Relaxed surfaces of Ba5Tc6O18 (P-6m2)

Miller indices refer to the conventional cell with roughly a = 5.7 Å, c = 13.9 Å. A slab's termination, or an adsorbate's site, needn't be the most stable one. Unless it was free, the lattice is the bulk crystal's, which may come from another functional.

A (0001) slab (10 Ba, 36 O and 12 Tc atoms), relaxed in r2SCAN with the first 39 atoms held:
58
Lattice="5.7423 0 0 -2.8712 4.973 0 0 0 42.4742" pbc="T T F"
Tc 0 3.315 12.592
Ba 2.871 1.658 13.322
O 0 1.694 13.675
O -1.404 4.126 13.675
O 1.404 4.126 13.675
Tc 0 0 14.711
O 1.419 0.819 15.877
O 4.324 0.819 15.877
O 2.871 3.335 15.877
Ba 0 3.315 16.065
Tc 2.871 1.658 16.95
Ba 0 0 18.265
O 2.871 0.116 18.265
O 1.536 2.428 18.265
O 4.206 2.428 18.265
Tc 2.871 1.658 19.581
Ba 0 3.315 20.466
O 1.419 0.819 20.654
O 4.324 0.819 20.654
O 2.871 3.335 20.654
Tc 0 0 21.82
O 0 1.694 22.856
O -1.404 4.126 22.856
O 1.404 4.126 22.856
Ba 2.871 1.658 23.209
Tc 0 3.315 23.939
O -1.296 2.567 25.226
O 1.296 2.567 25.226
O 0 4.812 25.226
Tc 0 3.315 26.512
Ba 2.871 1.658 27.242
O 0 1.694 27.595
O -1.404 4.126 27.595
O 1.404 4.126 27.595
Tc 0 0 28.631
O 1.419 0.819 29.798
O 4.324 0.819 29.798
O 2.871 3.335 29.798
Ba 0 3.315 29.985
Tc 0 0 8.259
O 0 1.759 8.645
O -1.348 4.094 8.645
O 1.348 4.094 8.645
Ba 2.871 1.658 9.463
Tc 0 3.315 9.89
O -1.277 2.578 11.216
O 1.277 2.578 11.216
O 0 4.79 11.216
Tc 2.871 1.658 30.855
Ba 0 0 32.194
O 2.871 0.121 32.186
O 1.541 2.426 32.186
O 4.202 2.426 32.186
Tc 2.871 1.658 33.608
Ba 0 3.315 34.322
O 1.496 0.864 34.429
O 4.246 0.864 34.429
O 2.871 3.245 34.429
